Relaxed point defects in In2As6Sr6Te3Ba3 (Aem2)

Each is one defect in a periodic cell, named by the atoms that it adds and removes. Nearby atoms may have rearranged, and its site needn't be the most stable one. Unless it was free, the lattice is the bulk crystal's, which may come from another functional.

One Te vacancy (As24Ba12In8Sr24Te11, net moment 0.9 μB), relaxed in r2SCAN+rVV10:
79
Lattice="0 -10.1326 3.4232 0 -10.1326 17.1162 -19.6778 -10.1326 -3.4232" pbc="T T T"
Sr -18.176 -11.572 -2.155
Sr -14.918 -8.779 -1.33
In -16.513 -16.983 -0.008
In -16.506 -13.413 0.003
As -18.073 -18.487 1.526
As -15.095 -15.204 1.476
Ba -11.74 -15.166 1.515
As -4.558 -5.067 1.492
Te -11.608 -11.781 1.897
Ba -8.034 -11.826 1.859
Ba -11.63 -8.371 1.89
Te -8.092 -8.421 1.862
Sr -14.915 -11.452 2.086
Sr -4.761 -8.785 2.096
Sr -18.352 -15.2 2.241
Sr -1.329 -5.065 2.25
Sr -14.776 -15.202 4.6
Sr -18.175 -18.811 4.688
Sr -1.503 -8.695 4.682
As -18.066 -22.03 4.947
Ba -7.835 -15.199 4.947
As -1.604 -11.911 4.949
As -14.93 -18.418 5.249
Ba -11.633 -11.906 5.308
Te -8.093 -11.844 5.284
Ba -8.033 -8.437 5.294
As -4.715 -8.326 5.25
As -17.902 -15.204 5.364
As -1.77 -5.068 5.367
Sr -4.761 -11.479 5.523
In -3.168 -6.854 6.844
In -16.495 -16.984 6.858
Sr -18.175 -21.72 8.103
Sr -4.953 -15.202 8.069
Sr -1.501 -11.567 8.108
As -15.066 -15.196 8.307
As -18.059 -18.502 8.368
Ba -11.714 -15.23 8.417
Te -8.258 -15.21 8.361
As -1.603 -8.355 8.371
As -14.935 -22.113 8.66
Te -11.61 -18.635 8.718
As -4.714 -11.943 8.675
Ba -8.036 -11.846 8.715
Sr -4.765 -8.788 8.946
Sr -14.912 -18.948 8.961
In -16.502 -23.549 10.271
In -3.168 -13.414 10.266
Sr -18.175 -18.831 11.53
Sr -1.499 -8.697 11.527
As -4.591 -15.2 11.732
As -18.066 -22.046 11.794
Te -11.473 -15.197 11.822
Ba -7.972 -15.199 11.806
As -1.602 -11.91 11.791
Te -11.615 -21.978 12.137
Te -8.07 -18.582 12.133
As -14.961 -18.462 12.105
Ba -11.636 -18.568 12.152
Sr -14.916 -21.617 12.391
Sr -4.764 -11.474 12.365
Sr -18.349 -25.331 12.512
Sr -1.333 -15.199 12.507
Sr -14.741 -25.331 14.891
Sr -4.952 -15.196 14.879
Sr -1.5 -11.573 14.947
Te -8.257 -15.188 15.265
As -14.956 -22.067 15.538
As -4.716 -18.449 15.525
As -17.905 -25.324 15.63
Ba -11.632 -21.953 15.568
Te -8.07 -21.948 15.557
Ba -8.036 -18.553 15.553
Te -11.613 -18.53 15.599
As -1.771 -15.195 15.624
In -3.162 -16.981 17.106
In -3.164 -13.413 17.108
As -1.603 -18.488 18.637
As -4.716 -22.075 18.946
